Relaxed structures from a DFT study of one HCl molecule in amorphous silicon oxycarbide with 9% C and no H (modelled as Si42C10O64)

They can include metastable forms, forms that only their symmetry keeps from distorting, and reference structures, such as a clean host or a free molecule. Many lattices were held, and may come from another functional. Learned potentials proposed many of the starting structures, and made any amorphous part.

A cell of the film with one added HCl (10 C, 1 Cl, 1 H, 64 O and 42 Si atoms), relaxed in r2SCAN+rVV10:
118
Lattice="11.4653 -0.0098 0.0348 -0.0104 11.7536 -0.1837 0.0364 -0.1831 11.8966" pbc="T T T"
Si 11.298 8.892 -0.069
Si 0.899 6.287 -0.038
O 1.108 7.896 0.004
Si 8.159 8.608 0.138
O 3.393 0.653 0.321
Si 5.339 9.482 0.275
Si 2.576 3.971 0.351
O 0.207 10.351 0.452
Si 5.606 3.957 0.614
O 9.29 5.436 0.553
O 1.155 3.35 0.852
Si 8.746 3.968 0.975
C 9.822 8.268 0.978
O 3.946 9.247 1.123
C 6.944 9.513 1.233
C 3.922 3.939 1.615
Si 10.017 6.484 1.562
C 7.906 1.165 1.695
C 0.304 5.9 1.696
C 7.057 4.091 1.799
Si 3.176 0.212 1.874
Si 0.39 10.899 1.95
Si 0.194 3.979 2.026
O 4.149 6.795 1.955
Si 7.522 11.18 2.028
O 11.201 0.609 2.068
C 9.969 3.253 2.149
O 9.11 10.819 2.221
O 1.981 10.988 2.155
O 4.586 11.423 2.228
Si 9.813 1.383 2.397
Si 3.782 8.305 2.437
O 6.825 6.871 2.501
Si 9.663 9.319 2.542
O 2.875 1.545 2.712
Si 6.993 2.486 2.755
Si 3.923 5.415 2.774
Si 6.896 8.465 2.751
O 2.185 8.133 2.887
O 11.17 9.784 3.02
Si 3.944 2.709 3.055
O 9.385 6.225 3.053
Si 1.264 6.743 3.149
O 5.46 2.13 3.201
Si 6.767 5.382 3.15
O 8.414 8.733 3.444
O 0.873 3.575 3.468
O 6.761 11.294 3.505
O 5.25 5.028 3.61
C 5.269 8.964 3.562
Si 5.202 10.796 3.585
Si 9.453 3.157 3.969
C 2.524 5.701 4
O 9.878 1.567 4.068
O 7.825 2.934 4.097
H 1.848 1.068 4.336
O 0.075 6.8 4.299
O 3.292 3.187 4.493
Si 10.114 6.028 4.504
Si 1.916 4.08 4.603
O 7.451 5.455 4.624
O 10.056 4.405 4.822
O 4.216 11.241 4.795
O 4.637 6.989 5.157
Si 5.527 8.296 5.263
Cl 1.169 0.695 5.37
Si 3.123 6.62 5.489
O 9.369 6.755 5.727
O 6.994 7.809 5.732
Si 7.787 6.407 5.884
O 2.202 7.925 5.908
O 1.171 4.146 6.056
Si 4.181 10.675 6.321
O 5.023 9.295 6.407
O 3.42 5.779 6.856
O 2.741 10.304 6.956
O 5.069 -0.011 7.29
O 7.54 5.62 7.257
Si 2.035 8.867 7.254
Si 0.935 4.476 7.632
O 0.513 9.189 7.715
O 1.296 6.019 8.073
O 10.874 4.561 8.225
Si 2.869 6.376 8.269
O 2.88 7.997 8.397
O 1.948 3.505 8.467
O 10.338 7.319 8.533
O 9.527 10.065 8.628
Si 5.841 0.069 8.679
O 6.674 1.449 8.71
Si 10.706 8.893 8.739
Si 7.503 5.366 8.85
O 6.911 10.642 8.796
O 4.616 3.078 8.866
Si 10.469 5.833 9.23
O 7.051 3.89 9.274
Si 3.267 3.782 9.378
O 3.504 5.42 9.402
O 6.406 6.411 9.432
Si 6.045 2.684 9.553
O 8.927 5.531 9.581
O 4.602 0.226 9.741
Si 8.302 10.539 9.651
O 11.132 8.984 10.276
O 11.397 5.811 10.604
O 8.294 9.286 10.672
O 8.342 0.175 10.766
O 3.058 3.112 10.845
Si 6.121 6.608 11.011
O 5.277 7.997 11.168
Si 4.807 0.491 11.328
C 5.952 2.077 11.393
O 5.47 10.787 11.524
O 8.673 2.773 11.574
O 5.581 5.163 11.589
Si 7.767 1.407 11.744
O 7.533 6.982 11.715
O 2.342 5.335 11.771

A cell of the film with one added HCl (10 C, 1 Cl, 1 H, 64 O and 42 Si atoms), relaxed in r2SCAN+rVV10:
118
Lattice="11.471 -0.129 0.153 -0.1281 11.8684 0.2918 0.1527 0.2932 11.757" pbc="T T T"
Si 3.909 5.395 0.276
O 10.315 5.041 0.413
O 3.345 6.887 0.441
O 7.378 7.144 0.372
Si 11.136 6.388 0.536
O 10.123 7.549 1.087
Si 3.743 8.252 1.204
O 6.815 0.23 1.369
O 8.414 3.697 1.44
O 0.824 6.301 1.49
O 4.155 4.67 1.718
O 5.287 8.071 1.747
Cl 1.113 3.014 1.888
Si 6.773 7.362 1.868
H 1.056 4.271 2.172
O 2.538 8.281 2.33
Si 1.307 7.23 2.719
Si 9.705 7.355 2.668
Si 8.26 4.662 2.753
C 6.651 5.71 2.792
O 9.496 5.729 2.872
Si 5.096 4.762 3.059
C 8.039 8.035 3.233
Si 6.838 11.731 3.252
O 8.257 10.917 3.392
O 0.027 11.436 3.521
O 5.516 3.313 3.649
C 11.292 7.971 3.562
O 5.627 10.627 3.592
O 1.797 6.042 3.724
O 8.454 3.596 3.958
Si 0.028 9.887 4.047
O 10.272 1.515 4.164
Si 6.856 6.866 4.226
O 4.268 5.49 4.28
Si 8.387 9.547 4.307
Si 0.083 0.705 4.433
C 7.16 1.11 4.475
O 5.623 7.938 4.47
Si 8.816 2.161 4.62
O 4.225 1.332 4.692
O 1.59 1.243 4.766
Si 2.949 6.198 4.844
Si 5.594 9.546 4.837
Si 5.579 2.232 4.867
O 1.455 9.904 4.922
O 3.011 7.8 5.096
C 9.976 9.474 5.229
Si 10.671 7.704 5.348
O 7.116 5.922 5.528
O 9.679 6.427 5.621
Si 2.928 1.251 5.68
C 7.149 9.825 5.713
Si 1.978 8.752 5.935
O 4.43 9.937 5.899
Si 7.188 11.643 6.142
O 9.146 2.561 6.154
O 2.447 5.6 6.268
O 11.119 11.728 6.318
O 5.374 2.987 6.381
Si 8.356 6.118 6.549
C 0.495 7.846 6.498
Si 9.913 10.69 6.619
O 2.867 2.562 6.653
O 8.656 11.704 6.841
O 6.099 0.103 6.852
O 3.246 11.984 7.101
Si 1.266 6.27 7.159
O 8.067 7.568 7.213
Si 7.067 8.806 7.285
O 11.498 5.103 7.377
O 5.521 8.213 7.446
O 2.739 8.991 7.37
Si 4.316 9.322 7.451
Si 4.171 2.905 7.58
Si 8.997 2.958 7.681
C 8.684 4.835 7.856
O 10.098 9.757 7.921
Si 4.619 11.964 8.048
Si 11.01 8.439 8.099
O 7.755 2.082 8.26
Si 10.302 5.53 8.405
O 10.321 2.594 8.589
O 3.563 4.012 8.638
O 1.835 6.658 8.647
O 10.198 7.131 8.645
O 7.356 9.672 8.653
C 4.837 1.59 8.79
C 4.64 10.379 8.984
O 0.554 9.034 9.083
Si 6.507 2.294 9.275
O 6.318 3.931 9.27
Si 7.59 4.952 9.363
O 7.215 6.51 9.566
O 1.197 3.334 9.666
Si 1.493 7.872 9.688
O 10.779 4.873 9.772
Si 6.24 9.938 9.813
Si 11.07 3.278 9.869
Si 2.726 3.737 10.025
O 2.751 8.728 10.142
Si 3.876 1.086 10.353
Si 3.432 10.157 10.43
O 5.859 8.511 10.509
O 2.738 11.656 10.454
O 7.018 1.738 10.728
O 8.336 4.496 10.711
O 0.624 7.216 10.843
O 3.177 2.425 10.862
Si 6.518 7.098 10.889
O 6.736 10.974 10.988
O 3.011 4.951 11.054
O 10.322 2.893 11.275
O 5.513 5.918 11.348
O 4.876 0.593 11.53
Si 6.482 0.453 11.575
Si 9.433 4.157 11.842
O 3.881 9.854 11.997

A cell of the film with one added HCl (10 C, 1 Cl, 1 H, 64 O and 42 Si atoms), relaxed in r2SCAN+rVV10:
118
Lattice="11.471 -0.129 0.153 -0.1281 11.8684 0.2918 0.1527 0.2932 11.757" pbc="T T T"
Si 3.896 5.399 0.274
O 10.338 5.022 0.419
O 3.349 6.898 0.424
O 7.369 7.137 0.361
Si 11.144 6.381 0.539
O 10.114 7.535 1.078
Si 3.743 8.255 1.204
O 6.819 0.231 1.364
O 8.408 3.703 1.428
O 0.847 6.32 1.468
O 4.141 4.673 1.718
O 5.288 8.074 1.742
Si 6.772 7.362 1.859
O 2.548 8.275 2.337
Si 8.254 4.664 2.744
Si 1.311 7.221 2.714
Si 9.702 7.353 2.66
C 6.646 5.712 2.785
O 9.487 5.73 2.87
Si 5.09 4.767 3.054
C 8.037 8.037 3.225
Si 6.839 11.731 3.246
O 8.258 10.919 3.391
O 0.026 11.436 3.521
O 5.51 3.317 3.644
C 11.291 7.969 3.552
O 5.627 10.629 3.588
O 1.791 6.056 3.745
O 8.452 3.592 3.943
Si 0.026 9.883 4.036
O 10.287 1.528 4.151
Si 6.856 6.868 4.218
O 4.269 5.496 4.279
Si 8.385 9.546 4.301
Si 0.082 0.699 4.434
C 7.16 1.112 4.47
O 5.624 7.94 4.465
Si 8.819 2.162 4.611
O 4.223 1.337 4.687
O 1.588 1.255 4.753
Si 2.952 6.207 4.848
Si 5.593 9.548 4.833
Si 5.578 2.237 4.862
O 1.453 9.904 4.914
O 3.026 7.808 5.111
C 9.976 9.473 5.222
Si 10.674 7.702 5.336
O 7.12 5.923 5.519
O 9.682 6.426 5.618
Si 2.927 1.257 5.676
C 7.149 9.825 5.709
Si 1.98 8.758 5.932
O 4.431 9.942 5.897
O 9.152 2.562 6.143
Si 7.186 11.644 6.137
O 2.461 5.607 6.277
O 11.119 11.728 6.32
O 5.372 2.99 6.377
Si 8.358 6.118 6.542
C 0.497 7.846 6.491
O 2.865 2.567 6.649
Si 9.909 10.689 6.611
O 6.097 0.106 6.848
O 8.656 11.705 6.834
O 3.243 11.989 7.096
O 0.037 5.23 7.223
Si 1.271 6.273 7.157
O 8.066 7.568 7.207
Si 7.063 8.804 7.28
O 5.515 8.215 7.441
O 2.731 9.013 7.371
Si 4.313 9.327 7.448
Si 4.17 2.909 7.577
Si 8.996 2.956 7.671
C 8.685 4.833 7.847
O 10.093 9.751 7.913
Si 4.617 11.967 8.045
Si 11.001 8.428 8.081
O 7.753 2.079 8.244
Si 10.306 5.517 8.401
O 10.32 2.593 8.576
O 3.561 4.014 8.638
O 1.832 6.68 8.643
O 10.201 7.12 8.639
O 7.354 9.668 8.649
C 4.836 1.594 8.787
C 4.639 10.381 8.982
O 0.527 9.047 9.082
Si 6.512 2.291 9.267
O 6.323 3.927 9.267
Si 7.59 4.953 9.354
O 7.201 6.508 9.553
O 1.197 3.321 9.667
Si 1.479 7.883 9.691
O 10.781 4.856 9.768
Si 6.24 9.934 9.81
Si 11.068 3.257 9.864
Si 2.723 3.737 10.024
O 2.721 8.756 10.147
H 11.167 10.611 10.191
Si 3.881 1.094 10.354
Si 3.435 10.168 10.433
O 5.849 8.506 10.501
O 2.744 11.666 10.453
O 7.029 1.731 10.716
O 8.342 4.511 10.704
O 0.598 7.219 10.826
O 3.184 2.433 10.871
Si 6.505 7.092 10.88
Cl 10.681 11.568 10.905
O 6.733 10.966 10.987
O 2.991 4.95 11.059
O 10.319 2.889 11.277
O 5.501 5.909 11.339
O 4.885 0.599 11.527
Si 6.492 0.45 11.568
Si 9.435 4.163 11.834
O 3.883 9.86 11.998

A cell of the film with one added HCl (10 C, 1 Cl, 1 H, 64 O and 42 Si atoms), relaxed in r2SCAN+rVV10:
118
Lattice="11.471 -0.129 0.153 -0.1281 11.8684 0.2918 0.1527 0.2932 11.757" pbc="T T T"
Si 3.895 5.402 0.278
O 10.355 4.99 0.433
O 3.347 6.899 0.431
O 7.37 7.141 0.362
Cl 0.066 10.329 0.386
Si 11.16 6.348 0.536
H 10.767 9.155 0.604
O 10.108 7.505 1.071
Si 3.738 8.261 1.204
O 6.819 0.231 1.366
O 8.403 3.692 1.427
O 0.853 6.315 1.474
O 4.138 4.67 1.719
O 5.287 8.078 1.739
Si 6.767 7.362 1.859
O 2.554 8.271 2.348
Si 8.246 4.655 2.742
Si 1.314 7.223 2.719
Si 9.7 7.336 2.673
C 6.642 5.71 2.783
O 9.486 5.716 2.864
Si 5.087 4.765 3.055
C 8.038 8.032 3.224
Si 6.838 11.729 3.248
O 8.256 10.915 3.388
C 11.285 7.964 3.548
O 0.027 11.447 3.532
O 5.512 3.316 3.644
O 5.626 10.628 3.589
O 1.786 6.057 3.751
O 8.446 3.588 3.944
Si 0.026 9.887 4.022
O 10.286 1.531 4.16
Si 6.852 6.865 4.218
O 4.266 5.493 4.28
Si 8.387 9.545 4.302
Si 0.083 0.703 4.445
C 7.159 1.109 4.471
O 5.624 7.94 4.464
Si 8.816 2.16 4.614
O 4.222 1.34 4.689
O 1.587 1.263 4.762
Si 5.592 9.547 4.835
Si 5.579 2.236 4.862
Si 2.95 6.204 4.853
O 1.454 9.894 4.899
O 3.03 7.803 5.117
C 9.979 9.476 5.217
Si 10.674 7.705 5.338
O 7.118 5.92 5.517
O 9.677 6.431 5.616
Si 2.928 1.262 5.68
C 7.148 9.824 5.71
Si 1.977 8.755 5.929
O 4.431 9.946 5.897
O 9.146 2.566 6.146
Si 7.186 11.642 6.139
O 2.457 5.601 6.278
O 11.122 11.73 6.33
O 5.378 2.991 6.378
Si 8.354 6.12 6.543
C 0.496 7.845 6.49
Si 9.912 10.687 6.612
O 2.87 2.572 6.653
O 8.658 11.705 6.831
O 6.099 0.105 6.852
O 3.245 11.994 7.098
Si 1.269 6.272 7.158
O 8.057 7.567 7.209
Si 7.058 8.805 7.283
O 11.503 5.103 7.376
O 5.51 8.218 7.442
O 2.727 9.016 7.366
Si 4.308 9.331 7.448
Si 4.176 2.912 7.579
Si 8.996 2.961 7.673
C 8.684 4.836 7.85
O 10.085 9.748 7.91
Si 4.617 11.968 8.048
Si 11.005 8.436 8.089
O 7.758 2.081 8.252
Si 10.303 5.528 8.399
O 10.324 2.594 8.576
O 3.568 4.02 8.639
O 1.834 6.666 8.646
O 10.193 7.128 8.636
O 7.345 9.67 8.652
C 4.841 1.597 8.788
C 4.63 10.383 8.985
O 0.543 9.035 9.073
Si 6.514 2.292 9.271
O 6.326 3.929 9.274
Si 7.591 4.957 9.357
O 7.198 6.51 9.556
O 1.197 3.333 9.665
Si 1.482 7.879 9.688
O 10.775 4.868 9.769
Si 6.228 9.936 9.812
Si 11.069 3.273 9.859
Si 2.726 3.744 10.021
O 2.74 8.735 10.14
Si 3.882 1.099 10.353
Si 3.415 10.167 10.434
O 2.745 11.676 10.449
O 5.846 8.509 10.506
O 7.031 1.733 10.722
O 8.345 4.52 10.709
O 0.598 7.212 10.827
O 3.182 2.438 10.865
Si 6.503 7.095 10.882
O 6.73 10.969 10.988
O 2.991 4.954 11.061
O 10.318 2.88 11.264
O 5.502 5.912 11.346
O 4.882 0.608 11.532
Si 6.487 0.453 11.572
Si 9.434 4.148 11.835
O 3.876 9.863 11.997

A cell of the film with one added HCl (10 C, 1 Cl, 1 H, 64 O and 42 Si atoms), relaxed in r2SCAN+rVV10:
118
Lattice="11.471 -0.129 0.153 -0.1281 11.8684 0.2918 0.1527 0.2932 11.757" pbc="T T T"
Si 3.898 5.397 0.281
O 10.349 4.998 0.43
O 3.348 6.894 0.435
O 7.371 7.146 0.362
H 9.993 9.303 0.396
Cl 10.049 10.596 0.4
Si 11.158 6.354 0.537
O 10.112 7.513 1.069
Si 3.74 8.257 1.206
O 6.817 0.234 1.37
O 8.407 3.694 1.431
O 0.847 6.313 1.478
O 4.142 4.667 1.722
O 5.286 8.077 1.743
Si 6.77 7.365 1.861
O 2.544 8.277 2.339
Si 8.251 4.66 2.745
Si 1.311 7.222 2.72
Si 9.702 7.346 2.669
C 6.646 5.713 2.784
O 9.488 5.725 2.865
Si 5.09 4.767 3.058
C 8.039 8.038 3.223
Si 6.837 11.733 3.251
O 8.255 10.926 3.406
C 11.287 7.969 3.549
O 0.03 11.443 3.525
O 5.514 3.319 3.65
O 5.626 10.63 3.592
O 1.79 6.058 3.75
O 8.452 3.593 3.948
Si 0.024 9.888 4.031
O 10.287 1.532 4.156
Si 6.856 6.868 4.219
O 4.269 5.498 4.281
Si 8.386 9.549 4.304
Si 0.083 0.703 4.439
C 7.159 1.114 4.476
O 5.626 7.941 4.465
Si 8.819 2.162 4.615
O 4.222 1.342 4.691
O 1.588 1.261 4.758
Si 5.593 9.549 4.837
Si 5.58 2.238 4.867
Si 2.952 6.207 4.853
O 1.451 9.898 4.908
O 3.028 7.807 5.115
C 9.978 9.476 5.221
Si 10.673 7.705 5.341
O 7.12 5.921 5.518
O 9.678 6.431 5.618
Si 2.927 1.261 5.68
C 7.149 9.824 5.713
Si 1.977 8.757 5.933
O 4.431 9.944 5.899
O 9.153 2.564 6.147
Si 7.186 11.643 6.141
O 2.458 5.603 6.277
O 11.12 11.729 6.323
O 5.375 2.992 6.383
Si 8.355 6.118 6.545
C 0.495 7.846 6.494
Si 9.911 10.689 6.614
O 2.867 2.569 6.655
O 8.657 11.706 6.835
O 6.098 0.104 6.853
O 3.244 11.992 7.098
Si 1.27 6.272 7.159
O 8.058 7.564 7.212
Si 7.059 8.804 7.284
O 11.504 5.102 7.378
O 5.511 8.215 7.443
O 2.728 9.013 7.37
Si 4.309 9.328 7.449
Si 4.172 2.909 7.582
Si 8.997 2.957 7.675
C 8.684 4.834 7.851
O 10.087 9.749 7.912
Si 4.616 11.967 8.048
Si 11.004 8.436 8.094
O 7.754 2.08 8.249
Si 10.303 5.526 8.402
O 10.321 2.59 8.582
O 3.565 4.016 8.643
O 1.838 6.667 8.645
O 10.194 7.126 8.64
O 7.348 9.667 8.654
C 4.837 1.593 8.791
C 4.632 10.381 8.984
O 0.538 9.034 9.085
Si 6.513 2.288 9.272
O 6.325 3.925 9.275
Si 7.592 4.952 9.359
O 7.203 6.506 9.561
O 1.197 3.328 9.669
Si 1.483 7.876 9.688
O 10.777 4.865 9.77
Si 6.231 9.933 9.813
Si 11.069 3.269 9.864
Si 2.725 3.739 10.026
O 2.732 8.74 10.149
Si 3.88 1.092 10.358
Si 3.424 10.165 10.433
O 5.843 8.504 10.503
O 2.74 11.667 10.458
O 7.033 1.727 10.72
O 8.346 4.509 10.709
O 0.607 7.205 10.829
O 3.18 2.432 10.871
Si 6.504 7.093 10.884
O 6.724 10.963 10.99
O 2.994 4.949 11.065
O 10.322 2.88 11.272
O 5.505 5.909 11.349
O 4.885 0.603 11.533
Si 6.492 0.448 11.574
Si 9.435 4.148 11.838
O 3.876 9.86 11.999

A cell of the film with one added HCl (10 C, 1 Cl, 1 H, 64 O and 42 Si atoms), relaxed in r2SCAN+rVV10:
118
Lattice="11.471 -0.129 0.153 -0.1281 11.8684 0.2918 0.1527 0.2932 11.757" pbc="T T T"
Si 3.899 5.397 0.324
O 7.375 7.123 0.396
O 10.373 4.972 0.474
O 3.36 6.899 0.48
Si 11.158 6.349 0.566
O 10.114 7.489 1.109
Si 3.764 8.276 1.222
O 6.805 0.21 1.398
O 8.416 3.674 1.458
O 0.868 6.329 1.491
O 4.136 4.672 1.77
O 5.3 8.069 1.781
Si 6.779 7.341 1.895
O 2.535 8.37 2.315
Si 1.351 7.264 2.707
Si 9.712 7.312 2.696
Si 8.254 4.627 2.778
C 6.653 5.684 2.816
O 9.492 5.689 2.914
Si 5.098 4.745 3.1
C 8.047 8.003 3.261
Si 6.825 11.697 3.278
O 8.242 10.882 3.414
O 0.037 11.395 3.532
C 11.304 7.938 3.583
O 5.616 10.592 3.616
O 5.502 3.279 3.663
O 1.977 6.144 3.68
O 8.437 3.539 3.966
Si 0.031 9.85 4.062
O 10.19 1.37 4.171
Si 6.864 6.837 4.252
Si 8.387 9.516 4.332
O 4.333 5.464 4.372
Si 0.058 0.646 4.455
C 7.132 1.073 4.501
Cl 0.206 4.024 4.457
O 5.631 7.911 4.502
Si 8.785 2.106 4.643
O 4.201 1.305 4.706
O 1.573 1.193 4.781
Si 5.56 2.2 4.881
Si 3.02 6.231 4.884
Si 5.592 9.52 4.868
O 1.46 9.876 4.937
O 3.077 7.817 5.211
C 9.979 9.446 5.249
Si 10.685 7.679 5.372
H 0.931 3.741 5.479
O 7.131 5.889 5.55
Si 2.912 1.218 5.699
O 9.686 6.416 5.667
C 7.148 9.797 5.742
O 4.442 9.94 5.936
Si 1.985 8.758 5.984
O 9.127 2.518 6.173
Si 7.179 11.614 6.17
O 2.439 5.595 6.27
O 5.346 2.957 6.396
O 11.122 11.686 6.353
C 0.502 7.839 6.531
Si 8.36 6.099 6.581
Si 9.903 10.658 6.641
O 2.835 2.545 6.661
O 8.652 11.678 6.86
O 3.246 11.977 7.135
Si 1.287 6.279 7.194
O 8.048 7.541 7.249
O 5.976 11.956 7.185
O 0.065 5.225 7.3
Si 7.054 8.783 7.317
O 2.721 9.048 7.421
O 5.502 8.203 7.481
Si 4.31 9.326 7.485
Si 4.148 2.888 7.596
Si 8.995 2.937 7.697
C 8.692 4.814 7.882
O 10.075 9.728 7.947
Si 11.001 8.422 8.129
Si 4.62 11.956 8.082
O 7.754 2.068 8.288
Si 10.307 5.513 8.442
O 10.33 2.577 8.598
O 3.545 4.002 8.652
O 1.878 6.682 8.668
O 10.192 7.112 8.672
O 7.346 9.654 8.682
C 4.827 1.588 8.816
C 4.637 10.373 9.02
O 0.535 9.025 9.117
Si 6.505 2.283 9.301
O 6.324 3.919 9.305
Si 7.597 4.937 9.393
O 7.203 6.49 9.591
O 1.195 3.327 9.697
Si 1.485 7.872 9.724
O 10.762 4.848 9.813
Si 6.235 9.919 9.848
Si 11.065 3.255 9.891
Si 2.723 3.741 10.053
O 2.716 8.748 10.21
Si 3.872 1.09 10.383
O 5.854 8.489 10.536
Si 3.431 10.166 10.459
O 2.733 11.663 10.486
O 8.347 4.502 10.747
O 7.02 1.718 10.75
O 0.601 7.172 10.84
O 3.177 2.432 10.896
Si 6.51 7.076 10.918
O 6.731 10.956 11.021
O 3.004 4.95 11.092
O 10.317 2.858 11.295
O 5.504 5.898 11.387
Si 6.479 0.438 11.603
O 4.875 0.6 11.558
Si 9.446 4.138 11.868
O 3.935 9.871 12.006

A cell of the film with one added HCl (10 C, 1 Cl, 1 H, 64 O and 42 Si atoms), relaxed in r2SCAN+rVV10:
118
Lattice="11.471 -0.129 0.153 -0.1281 11.8684 0.2918 0.1527 0.2932 11.757" pbc="T T T"
Si 3.93 5.455 0.223
O 7.399 7.2 0.309
O 10.353 5.099 0.362
O 3.381 6.952 0.381
Si 11.172 6.449 0.481
O 10.146 7.604 1.024
Si 3.772 8.315 1.151
O 6.854 0.291 1.311
O 8.44 3.763 1.379
O 0.871 6.381 1.414
O 4.178 4.723 1.663
O 5.318 8.137 1.69
Si 6.802 7.426 1.807
O 2.575 8.338 2.283
Si 9.734 7.417 2.605
Si 8.287 4.727 2.693
C 6.678 5.774 2.732
Si 1.339 7.282 2.659
O 9.519 5.794 2.817
Si 5.125 4.825 3
C 8.068 8.099 3.173
Si 6.876 11.791 3.193
O 8.295 10.98 3.341
C 11.321 8.03 3.499
O 5.663 10.691 3.536
O 0.054 11.494 3.467
O 5.549 3.377 3.592
O 1.821 6.116 3.687
O 8.488 3.657 3.896
Si 0.059 9.941 3.986
O 10.321 1.59 4.095
O 4.3 5.554 4.222
Si 6.886 6.929 4.166
Si 8.418 9.606 4.25
Si 0.115 0.76 4.378
C 7.197 1.172 4.42
O 5.656 8.002 4.414
O 4.257 1.398 4.632
Si 8.854 2.225 4.559
O 1.622 1.312 4.696
Si 5.613 2.297 4.81
Si 2.982 6.264 4.79
Si 5.626 9.609 4.781
O 1.487 9.963 4.861
O 3.059 7.864 5.053
C 10.008 9.529 5.177
Si 10.706 7.757 5.283
O 7.148 5.984 5.468
Si 2.96 1.317 5.62
O 9.711 6.484 5.565
C 7.181 9.887 5.659
O 4.463 10.003 5.843
Si 2.014 8.813 5.875
O 9.192 2.618 6.093
Si 7.219 11.705 6.088
O 2.49 5.661 6.217
O 5.404 3.049 6.325
O 11.15 11.79 6.264
C 0.531 7.902 6.433
Si 8.387 6.178 6.49
O 2.897 2.626 6.594
Si 9.944 10.748 6.558
O 3.404 0.18 6.748
O 6.129 0.165 6.796
O 8.689 11.76 6.791
Si 1.304 6.328 7.103
O 0.066 5.29 7.167
O 8.097 7.63 7.155
Si 7.094 8.865 7.229
O 2.764 9.065 7.314
O 5.547 8.275 7.389
Si 4.344 9.386 7.394
Si 4.201 2.967 7.524
Si 9.028 3.017 7.62
Si 4.775 0.158 7.7
C 8.716 4.894 7.794
O 10.138 9.825 7.876
Si 11.047 8.488 8.028
O 7.782 2.14 8.186
Si 10.336 5.583 8.345
O 10.348 2.654 8.532
O 3.592 4.073 8.584
O 1.87 6.726 8.588
O 10.229 7.186 8.577
O 7.386 9.728 8.601
C 4.866 1.652 8.734
C 4.665 10.44 8.927
O 0.578 9.095 9.018
Si 6.542 2.349 9.213
O 6.353 3.986 9.212
Si 7.621 5.01 9.302
O 7.237 6.565 9.505
O 1.226 3.387 9.612
Si 1.518 7.935 9.633
O 10.809 4.925 9.713
Si 11.097 3.327 9.815
Si 6.262 9.991 9.758
H 10.121 10.796 9.839
Si 2.753 3.797 9.969
O 2.769 8.798 10.091
Si 3.911 1.152 10.303
O 5.876 8.561 10.444
Si 3.459 10.223 10.378
O 2.774 11.724 10.403
O 7.061 1.787 10.66
O 8.37 4.559 10.65
O 3.209 2.491 10.814
Si 6.537 7.151 10.828
O 0.635 7.274 10.77
O 6.749 11.021 10.937
Cl 10.22 11.519 10.899
O 3.025 5.008 11.006
O 10.361 2.959 11.233
O 5.534 5.968 11.287
Si 6.523 0.509 11.516
O 4.916 0.666 11.479
Si 9.464 4.226 11.784
O 3.91 9.918 11.944

A cell of the film with one added HCl (10 C, 1 Cl, 1 H, 64 O and 42 Si atoms), relaxed in r2SCAN+rVV10:
118
Lattice="11.7218 -0.2661 -0.0354 -0.2665 11.6506 -0.3247 -0.0356 -0.3248 11.7668" pbc="T T T"
Si 9.352 10.246 -0.114
O 9.814 6.549 0.354
O 7.281 6.301 0.94
Si 1.51 8.653 0.956
Si 8.91 3.261 1.138
O 10.014 2.072 1.25
O 1.4 10.195 1.408
Si 6.411 1.643 1.519
O 2.944 8.057 1.508
O 9.281 10.098 1.504
Si 1.687 0.133 1.557
Si 8.804 6.279 1.625
O 7.474 2.814 1.725
O 0.265 7.916 1.687
O 7.012 0.279 2.128
O 0.328 0.842 2.066
O 5.085 2.041 2.333
O 2.861 0.813 2.372
Si 11.098 1.782 2.398
C 9.216 4.607 2.434
O 0.061 3.511 2.772
C 9.255 7.551 2.894
Si 8.693 9.427 2.873
Si 11.136 7.425 3.016
O 7.06 9.706 2.965
Si 3.332 8.044 3.087
Si 6.282 11.132 3.142
O 4.657 11.356 3.234
Si 4.134 1.119 3.276
Si 10.877 4.448 3.406
O 11.549 5.915 3.526
O 10.16 1.32 3.625
O 4.812 8.452 3.608
O 2.959 6.612 3.745
O 2.45 9.183 3.754
O 6.861 7.051 3.899
O -0.114 8.79 4.137
Si 8.488 3.998 4.179
O 9.238 10.283 4.152
O 7.641 2.614 4.339
O 1.115 11.228 4.282
Si 8.389 6.854 4.44
O 3.729 1.988 4.594
Si 1.185 9.632 4.578
Si 5.727 7.804 4.78
O 7.021 0.148 4.876
C 10.179 3.761 4.992
Si 10.463 1.978 5.083
O 2.835 4.537 5.246
O 5.341 3.938 5.344
Si 3.128 6.136 5.299
O 0.312 1.886 5.368
Si 7.6 1.496 5.54
C 8.018 5.287 5.486
O 9.006 7.93 5.473
Si 3.851 3.296 5.553
Si 9.399 10.916 5.644
Si 0.765 0.411 5.833
C 4.861 6.631 5.888
O 6.556 8.74 5.871
O 10.979 10.878 5.998
Si 6.098 5.194 6.089
C 9.28 1.067 6.18
O 1.444 9.461 6.154
O 2.058 6.93 6.274
Si 9.568 4.545 6.569
Si 8.038 8.584 6.583
O 6.677 2.109 6.734
O 8.606 10.072 6.808
O 1.733 0.599 7.093
O 3.538 2.897 7.094
Si 2.026 8.344 7.138
O 10.861 5.26 7.359
O 3.597 8.661 7.499
Si 4.594 7.384 7.584
O 8.234 7.477 7.768
Si 9.69 1.659 7.882
Si 7.04 3.154 7.947
C 6.256 4.875 7.933
C 8.895 3.383 7.965
O 1.345 4.093 8.034
O 11.328 1.592 8.075
Si 2.688 3.255 8.439
O 3.776 6.238 8.423
Si 0.983 1.029 8.463
Si 7.206 6.452 8.546
O 5.951 7.569 8.472
O 1.117 8.425 8.467
Si 0.146 5.021 8.614
O 0.423 11.347 9.009
O 9.096 0.772 9.115
Si 4.758 5.168 9.146
O 2.079 1.963 9.206
O 6.479 2.362 9.264
O 1.005 6.106 9.437
O 3.77 3.923 9.46
Si 9.203 4.063 9.707
O 10.839 4.192 9.735
Si 0.619 7.624 9.781
O 10.724 7.367 9.9
C 8.183 5.782 10.009
O 5.387 5.913 10.49
Si 9.466 1.01 10.702
Si 9.384 7.032 10.744
Si 6.865 2.498 10.822
Si 0.295 -0.109 10.886
O 11.091 0.961 10.857
H 5.036 10.974 10.927
C 8.706 2.734 11.017
O 1.361 8.135 11.124
O 8.724 8.512 11.058
Si 6.764 5.424 11.242
O 10.876 10.049 11.151
O 6.302 3.879 11.438
Cl 4.615 9.86 11.418
O 8.872 -0.348 11.453
O 1.661 0.096 11.727
O 6.193 1.257 11.655
